Relaxed structures: R-3c AlF3(10-14) on P42/mnm SnO2(110)

2 cells of AlF3(10-14) on 3 of SnO2(110), with [20-2-1] along [1-10]; the film is strained by +0.2% and −3.0% in the plane and −0.2% along its normal. The learned potential PET-MAD placed the film on the substrate, for up to three pairs of terminations. DFT then relaxed up to 6 Å on each side of the interface, with the rest of the substrate held and the rest of the film rigid, and the same atoms of each slab alone.

The interface (32 Al, 96 F, 72 O and 36 Sn atoms), relaxed in r2SCAN+rVV10:
236
Lattice="0 6.7203 0 -9.6145 0 0 0 0 53.76" pbc="T T F"
O -6.411 0 6.803
O -3.206 0 6.803
O -0.001 0 6.803
O -8.012 2.111 7.976
O -4.807 2.111 7.976
O -1.602 2.111 7.976
O -8.013 4.6 7.973
O -4.808 4.6 7.973
O -1.603 4.6 7.973
Sn -8.012 6.716 7.968
Sn -4.808 6.716 7.968
Sn -1.603 6.716 7.968
Sn -6.411 3.356 8.238
Sn -3.206 3.356 8.238
Sn -0.001 3.356 8.238
O -9.613 6.716 9.415
O -6.408 6.716 9.415
O -3.203 6.716 9.415
O -6.41 3.359 10.231
O -3.205 3.359 10.231
O -0.001 3.359 10.231
O -8.012 1.313 11.509
O -4.807 1.313 11.509
O -1.602 1.313 11.509
O -8.012 5.403 11.51
O -4.807 5.403 11.51
O -1.603 5.403 11.51
Sn -6.41 6.718 11.462
Sn -3.205 6.718 11.462
Sn 0 6.718 11.462
Sn -8.012 3.358 11.551
Sn -4.808 3.358 11.551
Sn -1.603 3.358 11.551
O -6.41 3.36 12.808
O -3.205 3.36 12.808
O 0 3.36 12.808
O -6.41 0 13.556
O -3.205 0 13.556
O 0 0 13.556
Sn -8.012 0 14.862
Sn -4.807 0 14.862
Sn -1.602 0 14.862
O -8.012 2.054 14.862
O -4.807 2.054 14.862
O -1.602 2.054 14.862
Sn -6.41 3.36 14.862
Sn -3.205 3.36 14.862
Sn 0 3.36 14.862
O -8.012 4.666 14.862
O -4.807 4.666 14.862
O -1.602 4.666 14.862
O -6.41 0 16.168
O -3.205 0 16.168
O 0 0 16.168
O -6.41 3.36 16.916
O -3.205 3.36 16.916
O 0 3.36 16.916
Sn -6.41 0 18.222
Sn -3.205 0 18.222
Sn 0 0 18.222
O -8.012 1.306 18.222
O -4.807 1.306 18.222
O -1.602 1.306 18.222
Sn -8.012 3.36 18.222
Sn -4.807 3.36 18.222
Sn -1.602 3.36 18.222
O -8.012 5.414 18.222
O -4.807 5.414 18.222
O -1.602 5.414 18.222
O -6.41 3.36 19.528
O -3.205 3.36 19.528
O 0 3.36 19.528
O -6.41 0 20.276
O -3.205 0 20.276
O 0 0 20.276
Sn -8.019 0.003 21.534
Sn -1.606 0.003 21.545
Sn -4.796 0.003 21.576
O -8.036 2.056 21.573
O -4.792 2.064 21.604
O -1.598 2.051 21.578
Sn -6.425 3.353 21.572
Sn -3.183 3.365 21.615
O -8.022 4.672 21.59
O -4.809 4.663 21.621
O -1.595 4.675 21.574
Sn -0.01 3.364 21.687
O -6.431 0.061 22.806
O -0.014 6.714 22.841
O -3.167 6.707 22.868
O -6.479 3.32 23.612
O -3.111 3.357 23.688
O -0.045 3.362 23.781
O -4.876 5.467 24.748
Sn -6.414 0.079 24.806
O -4.762 1.313 24.821
Sn -4.831 3.389 24.787
Sn -9.611 6.686 24.83
O -8.05 1.319 24.939
O -7.956 5.448 24.859
Sn -3.231 6.677 24.91
O -1.614 1.258 25.075
Sn -7.969 3.388 25.071
O -1.614 5.409 25.089
Sn -1.667 3.329 25.288
O -6.238 3.305 26.3
O -3.571 3.576 26.321
O -9.475 3.518 26.387
F -6.253 0.264 26.815
F -9.29 6.498 26.852
F -3.564 6.532 26.979
F -1.719 2.532 27.442
Al -4.859 3.434 27.76
F -4.538 1.734 28.011
F -5.395 5.08 28.005
Al -5.006 0.059 28.104
Al -0.295 3.272 28.157
F -9.231 1.597 28.344
F -0.908 5.023 28.267
Al -0.268 6.672 28.444
F -8.42 3.828 29.026
F -1.742 0.494 29.123
F -3.553 3.781 29.063
F -6.422 0.417 29.17
F -6.045 3.145 29.334
F -4.045 6.486 29.591
F -8.816 6.306 29.733
F -1.122 3.069 29.757
Al -7.369 3.515 30.5
F -7.924 1.828 30.603
Al -2.629 3.535 30.596
F -6.799 5.19 30.619
F -2.077 5.231 30.611
Al -7.35 0.151 30.666
Al -2.657 0.181 30.655
F -3.207 1.854 30.658
F -5.921 0.628 31.606
F -1.156 0.612 31.583
F -8.814 3.959 31.582
F -4.046 4.002 31.595
F -6.399 3.225 32.028
F -1.668 3.256 32.138
F -8.341 6.598 32.14
F -3.562 6.587 32.141
Al -5.004 0.331 33.1
Al -0.197 0.331 33.1
F -9.251 2.011 33.102
F -4.444 2.011 33.102
Al -5.004 3.691 33.1
Al -0.197 3.691 33.1
F -5.565 5.372 33.102
F -0.758 5.372 33.102
F -6.45 0.77 34.089
F -1.643 0.77 34.089
F -8.364 4.129 34.089
F -3.557 4.129 34.089
F -8.856 0.032 34.6
F -4.048 0.032 34.6
F -5.959 3.39 34.6
F -1.152 3.39 34.6
Al -7.407 0.469 35.588
Al -2.6 0.469 35.588
F -7.968 2.15 35.59
F -3.161 2.15 35.59
Al -7.408 3.83 35.588
Al -2.601 3.83 35.588
F -6.847 5.51 35.59
F -2.04 5.51 35.59
F -5.961 0.907 36.577
F -1.153 0.907 36.577
F -8.854 4.268 36.577
F -4.047 4.268 36.577
F -8.363 0.169 37.089
F -3.555 0.169 37.089
F -6.452 3.531 37.088
F -1.645 3.531 37.088
Al -5.004 0.608 38.076
Al -0.197 0.608 38.076
F -9.251 2.288 38.078
F -4.444 2.288 38.078
Al -5.004 3.968 38.076
Al -0.197 3.968 38.076
F -5.565 5.648 38.078
F -0.758 5.648 38.078
F -6.45 1.046 39.065
F -1.643 1.046 39.065
F -8.364 4.406 39.065
F -3.557 4.406 39.065
F -8.856 0.309 39.576
F -4.048 0.309 39.576
F -5.959 3.667 39.577
F -1.152 3.667 39.577
Al -7.407 0.746 40.564
Al -2.6 0.746 40.564
F -7.968 2.427 40.566
F -3.161 2.427 40.566
Al -7.408 4.107 40.564
Al -2.601 4.107 40.564
F -6.847 5.787 40.566
F -2.04 5.787 40.566
F -5.943 1.205 41.537
F -1.135 1.205 41.537
F -8.871 4.568 41.541
F -4.064 4.568 41.541
F -8.338 0.456 42.09
F -3.53 0.456 42.09
F -6.479 3.816 42.092
F -1.671 3.816 42.092
F -9.234 2.608 43.029
F -4.427 2.608 43.029
F -5.584 5.968 43.029
F -0.777 5.968 43.029
Al -4.978 0.918 43.053
Al -0.17 0.918 43.053
Al -5.032 4.278 43.056
Al -0.225 4.278 43.056
F -6.398 1.44 44.004
F -1.591 1.44 44.004
F -8.427 4.799 44.02
F -3.62 4.799 44.02
F -8.87 0.64 44.615
F -4.062 0.64 44.615
F -5.951 3.998 44.618
F -1.144 3.998 44.618
F -8.008 2.781 45.383
F -3.2 2.781 45.383
F -6.824 6.143 45.385
F -2.016 6.143 45.385
Al -7.352 1.121 45.468
Al -2.544 1.121 45.468
Al -7.465 4.475 45.478
Al -2.658 4.475 45.478
F -6.6 1.418 46.906
F -1.793 1.418 46.906
F -8.155 4.75 46.948
F -3.348 4.75 46.948

The strained slab of R-3c AlF3(10-14) alone (32 Al and 96 F atoms), relaxed in r2SCAN+rVV10:
128
Lattice="0 6.7203 0 -9.6145 0 0 0 0 33.6" pbc="T T F"
F -5.87 3.005 6.823
F -8.997 6.389 6.795
F -1.221 2.962 6.922
F -4.01 6.339 6.902
Al -5.065 3.325 8.224
Al -0.295 3.312 8.243
Al -4.913 6.676 8.24
Al -0.149 6.689 8.219
F -9.222 1.667 8.277
F -4.414 1.662 8.294
F -5.594 5.027 8.278
F -0.784 5.019 8.29
F -6.448 0.442 9.073
F -1.663 0.443 9.081
F -8.371 3.8 9.073
F -3.549 3.806 9.083
F -6.016 3.012 9.681
F -1.196 3.005 9.726
F -8.802 6.378 9.672
F -4.007 6.366 9.721
Al -7.381 0.165 10.63
Al -2.573 0.161 10.65
F -7.983 1.834 10.65
Al -7.441 3.524 10.632
Al -2.634 3.523 10.649
F -6.842 5.196 10.649
F -3.177 1.831 10.663
F -2.027 5.191 10.663
F -5.944 0.619 11.608
F -1.133 0.628 11.609
F -8.882 3.975 11.607
F -4.076 3.988 11.608
F -8.353 6.601 12.146
F -6.476 3.242 12.154
F -1.671 3.241 12.166
F -3.536 6.596 12.167
Al -5.008 0.332 13.129
Al -0.2 0.332 13.129
F -9.254 2.011 13.13
F -4.447 2.011 13.13
Al -5.007 3.691 13.129
Al -0.2 3.691 13.129
F -5.568 5.372 13.13
F -0.761 5.372 13.13
F -6.454 0.77 14.117
F -1.647 0.77 14.117
F -8.368 4.129 14.117
F -3.561 4.129 14.117
F -8.859 0.032 14.628
F -4.052 0.032 14.628
F -5.962 3.391 14.629
F -1.155 3.391 14.629
Al -7.411 0.47 15.617
Al -2.604 0.47 15.617
F -7.972 2.15 15.618
F -3.165 2.15 15.618
Al -7.411 3.83 15.617
Al -2.604 3.83 15.617
F -6.851 5.51 15.618
F -2.043 5.51 15.618
F -5.964 0.908 16.605
F -1.157 0.908 16.605
F -8.857 4.268 16.605
F -4.05 4.268 16.605
F -8.366 0.169 17.117
F -3.559 0.169 17.117
F -6.456 3.531 17.116
F -1.648 3.531 17.116
Al -5.008 0.608 18.105
Al -0.2 0.608 18.105
F -9.254 2.288 18.107
F -4.447 2.288 18.107
Al -5.007 3.968 18.105
Al -0.2 3.968 18.105
F -5.568 5.649 18.106
F -0.761 5.649 18.106
F -6.454 1.047 19.093
F -1.647 1.047 19.093
F -8.368 4.406 19.093
F -3.561 4.406 19.093
F -8.859 0.309 19.604
F -4.052 0.309 19.604
F -5.962 3.668 19.605
F -1.155 3.668 19.605
Al -7.411 0.746 20.593
Al -2.604 0.746 20.593
F -7.972 2.427 20.594
F -3.165 2.427 20.594
Al -7.411 4.107 20.593
Al -2.604 4.107 20.593
F -6.851 5.787 20.595
F -2.043 5.787 20.595
F -5.946 1.205 21.566
F -1.139 1.205 21.566
F -8.875 4.568 21.569
F -4.067 4.568 21.569
F -8.341 0.457 22.119
F -3.534 0.457 22.119
F -6.482 3.816 22.12
F -1.675 3.816 22.12
Al -4.981 0.918 23.082
Al -0.174 0.918 23.082
F -9.238 2.608 23.057
F -4.431 2.608 23.057
Al -5.036 4.279 23.085
Al -0.228 4.279 23.085
F -5.587 5.969 23.058
F -0.78 5.969 23.058
F -6.402 1.44 24.033
F -1.595 1.44 24.033
F -8.431 4.799 24.048
F -3.624 4.799 24.048
F -8.873 0.64 24.643
F -4.066 0.64 24.643
F -5.954 3.999 24.646
F -1.147 3.999 24.646
F -8.011 2.781 25.411
F -3.204 2.781 25.411
F -6.827 6.143 25.414
F -2.02 6.143 25.414
Al -7.355 1.121 25.497
Al -2.548 1.121 25.497
Al -7.468 4.475 25.507
Al -2.661 4.475 25.507
F -6.604 1.418 26.935
F -1.797 1.418 26.935
F -8.159 4.75 26.977
F -3.351 4.75 26.977

The strained slab of R-3c AlF3(10-14) alone (32 Al and 96 F atoms), relaxed in r2SCAN+rVV10:
128
Lattice="0 6.7203 0 -9.6145 0 0 0 0 33.6" pbc="T T F"
F -4.17 6.383 6.735
F -1.1 2.991 6.79
F -8.838 6.343 6.822
F -6.012 2.961 6.858
F -9.21 1.663 8.236
F -4.413 1.665 8.22
Al -5.098 3.31 8.184
Al -0.258 3.32 8.17
F -5.591 5.016 8.229
F -0.777 5.025 8.225
Al -4.95 6.685 8.155
Al -0.106 6.679 8.176
F -6.46 0.439 9.024
F -1.643 0.442 9.01
F -8.352 3.8 9.028
F -3.557 3.792 9.013
F -1.202 3.015 9.634
F -3.991 6.369 9.612
F -6.004 3.005 9.666
F -8.807 6.367 9.652
Al -7.379 0.163 10.59
Al -2.57 0.162 10.573
F -7.984 1.832 10.606
F -3.172 1.831 10.597
Al -7.438 3.521 10.592
Al -2.634 3.522 10.577
F -6.833 5.192 10.607
F -2.033 5.191 10.596
F -5.934 0.626 11.545
F -1.124 0.62 11.541
F -8.886 3.984 11.543
F -4.081 3.979 11.541
F -6.479 3.238 12.112
F -1.666 3.237 12.095
F -8.345 6.598 12.107
F -3.544 6.599 12.089
Al -5.007 0.332 13.066
Al -0.2 0.332 13.066
F -9.254 2.011 13.068
F -4.447 2.011 13.068
Al -5.007 3.691 13.066
Al -0.2 3.691 13.066
F -5.568 5.372 13.068
F -0.761 5.372 13.068
F -6.453 0.77 14.055
F -1.646 0.77 14.055
F -8.367 4.13 14.055
F -3.56 4.13 14.055
F -8.859 0.032 14.566
F -4.051 0.032 14.566
F -5.962 3.391 14.566
F -1.155 3.391 14.566
Al -7.41 0.47 15.554
Al -2.603 0.47 15.554
F -7.971 2.15 15.556
F -3.164 2.15 15.556
Al -7.411 3.83 15.554
Al -2.604 3.83 15.554
F -6.85 5.51 15.556
F -2.043 5.51 15.556
F -5.964 0.908 16.543
F -1.157 0.908 16.543
F -8.857 4.269 16.543
F -4.05 4.269 16.543
F -8.366 0.169 17.055
F -3.558 0.169 17.055
F -6.455 3.531 17.054
F -1.648 3.531 17.054
Al -5.007 0.609 18.042
Al -0.2 0.609 18.042
F -9.254 2.288 18.044
F -4.447 2.288 18.044
Al -5.007 3.968 18.042
Al -0.2 3.968 18.042
F -5.568 5.649 18.044
F -0.761 5.649 18.044
F -6.453 1.047 19.031
F -1.646 1.047 19.031
F -8.367 4.406 19.031
F -3.56 4.406 19.031
F -8.859 0.309 19.542
F -4.051 0.309 19.542
F -5.962 3.668 19.543
F -1.155 3.668 19.543
Al -7.41 0.747 20.53
Al -2.603 0.747 20.53
F -7.971 2.427 20.532
F -3.164 2.427 20.532
Al -7.411 4.107 20.53
Al -2.604 4.107 20.53
F -6.85 5.787 20.532
F -2.043 5.787 20.532
F -5.957 1.208 21.518
F -1.15 1.208 21.518
F -8.887 4.561 21.474
F -4.08 4.561 21.474
F -8.355 0.44 22.045
F -3.547 0.44 22.045
F -6.491 3.807 22.066
F -1.684 3.807 22.066
Al -4.981 0.92 23.019
Al -0.174 0.92 23.019
F -9.239 2.607 22.974
F -4.432 2.607 22.974
Al -5.027 4.284 23.005
Al -0.219 4.284 23.005
F -5.575 5.977 22.98
F -0.768 5.977 22.98
F -8.39 4.813 23.923
F -3.583 4.813 23.923
F -6.372 1.443 24.019
F -1.565 1.443 24.019
F -8.867 0.648 24.573
F -4.06 0.648 24.573
F -5.939 4.002 24.56
F -1.131 4.002 24.56
F -6.742 6.132 25.329
F -1.935 6.132 25.329
F -7.932 2.793 25.352
F -3.125 2.793 25.352
Al -7.458 4.503 25.397
Al -2.651 4.503 25.397
Al -7.375 1.087 25.456
Al -2.568 1.087 25.456
F -8.339 4.87 26.743
F -3.532 4.87 26.743
F -6.988 1.234 27.062
F -2.181 1.234 27.062

The interface (32 Al, 96 F, 72 O and 36 Sn atoms), relaxed in r2SCAN+rVV10:
236
Lattice="0 6.7203 0 -9.6145 0 0 0 0 53.76" pbc="T T F"
O -6.411 0 6.719
O -3.206 0 6.719
O -0.001 0 6.719
O -8.012 2.111 7.892
O -4.807 2.111 7.892
O -1.602 2.111 7.892
O -8.013 4.6 7.889
O -4.808 4.6 7.889
O -1.603 4.6 7.889
Sn -8.012 6.716 7.884
Sn -4.808 6.716 7.884
Sn -1.603 6.716 7.884
Sn -6.411 3.356 8.154
Sn -3.206 3.356 8.154
Sn -0.001 3.356 8.154
O -9.613 6.716 9.332
O -6.408 6.716 9.332
O -3.203 6.716 9.332
O -6.41 3.359 10.147
O -3.205 3.359 10.147
O -0.001 3.359 10.147
O -8.012 1.313 11.425
O -4.807 1.313 11.425
O -1.602 1.313 11.425
O -8.012 5.403 11.426
O -4.807 5.403 11.426
O -1.603 5.403 11.426
Sn -6.41 6.718 11.378
Sn -3.205 6.718 11.378
Sn 0 6.718 11.378
Sn -8.012 3.358 11.467
Sn -4.808 3.358 11.467
Sn -1.603 3.358 11.467
O -6.41 3.36 12.724
O -3.205 3.36 12.724
O 0 3.36 12.724
O -6.41 0 13.472
O -3.205 0 13.472
O 0 0 13.472
Sn -8.012 0 14.778
Sn -4.807 0 14.778
Sn -1.602 0 14.778
O -8.012 2.054 14.778
O -4.807 2.054 14.778
O -1.602 2.054 14.778
Sn -6.41 3.36 14.778
Sn -3.205 3.36 14.778
Sn 0 3.36 14.778
O -8.012 4.666 14.778
O -4.807 4.666 14.778
O -1.602 4.666 14.778
O -6.41 0 16.084
O -3.205 0 16.084
O 0 0 16.084
O -6.41 3.36 16.832
O -3.205 3.36 16.832
O 0 3.36 16.832
Sn -6.41 0 18.138
Sn -3.205 0 18.138
Sn 0 0 18.138
O -8.012 1.306 18.138
O -4.807 1.306 18.138
O -1.602 1.306 18.138
Sn -8.012 3.36 18.138
Sn -4.807 3.36 18.138
Sn -1.602 3.36 18.138
O -8.012 5.414 18.138
O -4.807 5.414 18.138
O -1.602 5.414 18.138
O -6.41 3.36 19.444
O -3.205 3.36 19.444
O 0 3.36 19.444
O -6.41 0 20.192
O -3.205 0 20.192
O 0 0 20.192
Sn -8.015 0.001 21.451
O -4.818 2.05 21.523
O -8.002 2.051 21.502
O -1.604 2.059 21.535
Sn -9.594 3.359 21.531
Sn -3.221 3.365 21.493
O -8.007 4.673 21.501
O -4.825 4.667 21.485
O -1.594 4.657 21.508
Sn -4.804 6.719 21.456
Sn -1.604 6.718 21.495
Sn -6.416 3.362 21.602
O -6.414 0.018 22.74
O -9.59 0.019 22.759
O -3.229 6.655 22.755
O -3.259 3.397 23.541
O -9.525 3.369 23.606
O -6.426 3.361 23.703
Sn -6.409 0.044 24.717
O -1.674 1.26 24.677
Sn -1.61 3.332 24.729
Sn -0.013 0.054 24.782
O -4.742 1.271 24.832
O -1.554 5.416 24.765
Sn -3.202 6.637 24.786
O -8.023 1.34 24.938
O -4.843 5.415 24.918
O -8.02 5.474 24.884
Sn -4.749 3.341 24.995
Sn -8.059 3.414 25.191
O -3.024 3.415 26.23
O -6.238 3.168 26.326
O -0.348 3.155 26.274
F -6.314 0.217 26.718
F -0.303 0.24 26.802
F -3.01 6.48 26.861
F -8.062 4.333 27.227
Al -1.677 3.357 27.695
F -1.24 5.036 27.906
Al -1.64 0.003 28.041
F -2.09 1.685 27.98
Al -6.694 3.52 28.056
F -5.955 5.17 28.199
F -7.248 1.734 28.279
Al -6.515 0.12 28.398
F -2.98 3.716 29.033
F -5.029 0.55 29.131
F -0.306 0.369 29.175
F -5.338 3.053 29.222
F -0.498 3.09 29.234
F -7.676 3.825 29.487
F -2.707 6.427 29.489
F -7.589 6.375 29.651
Al -4.075 3.482 30.457
F -4.636 5.169 30.5
Al -4.071 0.118 30.611
F -3.54 1.799 30.63
Al -8.984 3.451 30.591
F -9.578 5.13 30.635
Al -9.02 0.088 30.679
F -8.439 1.758 30.674
F -5.558 0.498 31.611
F -0.835 0.532 31.631
F -2.757 3.931 31.62
F -7.668 3.913 31.766
F -5.205 3.197 31.935
F -0.423 3.125 32.018
F -8.021 6.506 32.141
F -3.175 6.482 32.104
Al -6.564 0.225 33.115
Al -1.757 0.225 33.115
F -7.125 1.906 33.117
F -2.318 1.906 33.117
Al -6.565 3.586 33.115
Al -1.758 3.586 33.115
F -6.004 5.266 33.117
F -1.197 5.266 33.117
F -5.118 0.663 34.104
F -0.31 0.663 34.104
F -8.011 4.024 34.104
F -3.204 4.024 34.104
F -5.609 3.287 34.615
F -0.802 3.287 34.615
F -7.519 6.645 34.616
F -2.712 6.645 34.616
Al -8.968 0.364 35.603
Al -4.161 0.364 35.603
F -8.408 2.044 35.605
F -3.6 2.044 35.605
Al -8.968 3.724 35.603
Al -4.161 3.724 35.603
F -9.529 5.404 35.605
F -4.722 5.404 35.605
F -5.607 0.802 36.592
F -0.8 0.802 36.592
F -7.521 4.162 36.592
F -2.714 4.162 36.592
F -8.013 0.065 37.103
F -3.205 0.065 37.103
F -5.116 3.423 37.104
F -0.309 3.423 37.104
Al -6.564 0.502 38.091
Al -1.757 0.502 38.091
F -7.125 2.183 38.093
F -2.318 2.183 38.093
Al -6.565 3.863 38.091
Al -1.758 3.863 38.091
F -6.004 5.543 38.093
F -1.197 5.543 38.093
F -5.118 0.94 39.08
F -0.31 0.94 39.08
F -8.011 4.301 39.08
F -3.204 4.301 39.08
F -7.519 0.202 39.592
F -2.712 0.202 39.592
F -5.609 3.564 39.591
F -0.802 3.564 39.591
Al -8.968 0.641 40.58
Al -4.161 0.641 40.58
F -8.408 2.321 40.581
F -3.6 2.321 40.581
Al -8.968 4.001 40.58
Al -4.161 4.001 40.58
F -9.529 5.681 40.581
F -4.722 5.681 40.581
F -5.63 1.1 41.545
F -0.823 1.1 41.545
F -7.51 4.466 41.561
F -2.703 4.466 41.561
F -8.038 0.345 42.102
F -3.231 0.345 42.102
F -5.093 3.704 42.105
F -0.285 3.704 42.105
F -7.134 2.497 43.037
F -2.327 2.497 43.037
F -5.981 5.855 43.045
F -1.174 5.855 43.045
Al -6.589 0.805 43.061
Al -1.781 0.805 43.061
Al -6.538 4.169 43.071
Al -1.731 4.169 43.071
F -5.163 1.332 44
F -0.356 1.332 44
F -7.941 4.691 44.05
F -3.134 4.691 44.05
F -7.493 0.525 44.625
F -2.686 0.525 44.625
F -5.613 3.891 44.628
F -0.806 3.891 44.628
F -8.343 2.675 45.368
F -3.535 2.675 45.368
F -9.529 6.04 45.401
F -4.722 6.04 45.401
Al -9.017 1.024 45.464
Al -4.209 1.024 45.464
Al -8.92 4.358 45.503
Al -4.113 4.358 45.503
F -4.994 1.358 46.883
F -0.187 1.358 46.883
F -8.337 4.583 47.028
F -3.529 4.583 47.028

The strained slab of R-3c AlF3(10-14) alone (32 Al and 96 F atoms), relaxed in r2SCAN+rVV10:
128
Lattice="0 6.7203 0 -9.6145 0 0 0 0 33.6" pbc="T T F"
F -5.734 2.938 6.765
F -7.379 6.294 6.762
F -0.767 2.875 6.858
F -2.757 6.233 6.862
F -2.357 1.566 8.231
Al -6.509 3.232 8.189
Al -1.67 3.216 8.196
F -1.171 4.926 8.232
Al -6.612 6.59 8.189
Al -1.851 6.579 8.197
F -7.146 1.566 8.271
F -5.974 4.927 8.273
F -5.091 0.343 9.041
F -0.321 0.344 9.04
F -8.033 3.704 9.037
F -3.199 3.701 9.037
F -5.549 2.907 9.643
F -7.582 6.267 9.638
F -0.767 2.91 9.68
F -2.753 6.271 9.679
Al -9 0.059 10.597
Al -4.187 0.064 10.61
F -8.403 1.73 10.621
F -3.582 1.733 10.621
Al -8.942 3.421 10.606
Al -4.13 3.423 10.597
F -9.547 5.09 10.615
F -4.728 5.095 10.62
F -5.632 0.52 11.569
F -0.826 0.514 11.568
F -7.497 3.878 11.568
F -2.691 3.881 11.57
F -5.104 3.135 12.113
F -0.293 3.137 12.12
F -8.029 6.491 12.115
F -3.227 6.501 12.127
Al -6.565 0.229 13.091
Al -1.758 0.229 13.091
F -7.126 1.91 13.092
F -2.319 1.91 13.092
Al -6.566 3.59 13.091
Al -1.758 3.59 13.091
F -6.005 5.269 13.092
F -1.198 5.269 13.092
F -5.119 0.667 14.079
F -0.311 0.667 14.079
F -8.012 4.028 14.079
F -3.205 4.028 14.079
F -5.61 3.291 14.59
F -0.803 3.291 14.59
F -7.52 6.649 14.591
F -2.713 6.649 14.591
Al -8.969 0.368 15.579
Al -4.162 0.368 15.579
F -8.409 2.048 15.581
F -3.601 2.048 15.581
Al -8.969 3.728 15.579
Al -4.162 3.728 15.579
F -9.53 5.408 15.58
F -4.723 5.408 15.58
F -5.608 0.806 16.567
F -0.801 0.806 16.567
F -7.522 4.166 16.567
F -2.715 4.166 16.567
F -8.014 0.069 17.078
F -3.206 0.069 17.078
F -5.117 3.427 17.079
F -0.309 3.427 17.079
Al -6.565 0.506 18.067
Al -1.758 0.506 18.067
F -7.126 2.187 18.068
F -2.319 2.187 18.068
Al -6.566 3.867 18.067
Al -1.758 3.867 18.067
F -6.005 5.546 18.069
F -1.198 5.546 18.069
F -5.119 0.944 19.055
F -0.311 0.944 19.055
F -8.012 4.305 19.055
F -3.205 4.305 19.055
F -7.52 0.205 19.567
F -2.713 0.205 19.567
F -5.61 3.567 19.566
F -0.803 3.567 19.566
Al -8.969 0.645 20.555
Al -4.162 0.645 20.555
F -8.409 2.325 20.557
F -3.601 2.325 20.557
Al -8.969 4.005 20.555
Al -4.162 4.005 20.555
F -9.53 5.685 20.556
F -4.723 5.685 20.556
F -5.631 1.103 21.52
F -0.824 1.103 21.52
F -7.511 4.469 21.537
F -2.704 4.469 21.537
F -8.039 0.348 22.077
F -3.231 0.348 22.077
F -5.093 3.708 22.081
F -0.286 3.708 22.081
Al -6.59 0.809 23.037
Al -1.782 0.809 23.037
F -7.135 2.501 23.013
F -2.328 2.501 23.013
Al -6.539 4.172 23.047
Al -1.732 4.172 23.047
F -5.982 5.859 23.021
F -1.175 5.859 23.021
F -5.164 1.336 23.975
F -0.357 1.336 23.975
F -7.942 4.695 24.025
F -3.135 4.695 24.025
F -7.494 0.529 24.601
F -2.687 0.529 24.601
F -5.614 3.895 24.603
F -0.806 3.895 24.603
F -8.344 2.679 25.343
F -3.536 2.679 25.343
Al -9.018 1.028 25.44
Al -4.21 1.028 25.44
F -9.53 6.044 25.376
F -4.723 6.044 25.376
Al -8.921 4.362 25.478
Al -4.114 4.362 25.478
F -4.995 1.362 26.859
F -0.187 1.362 26.859
F -8.338 4.587 27.004
F -3.53 4.587 27.004
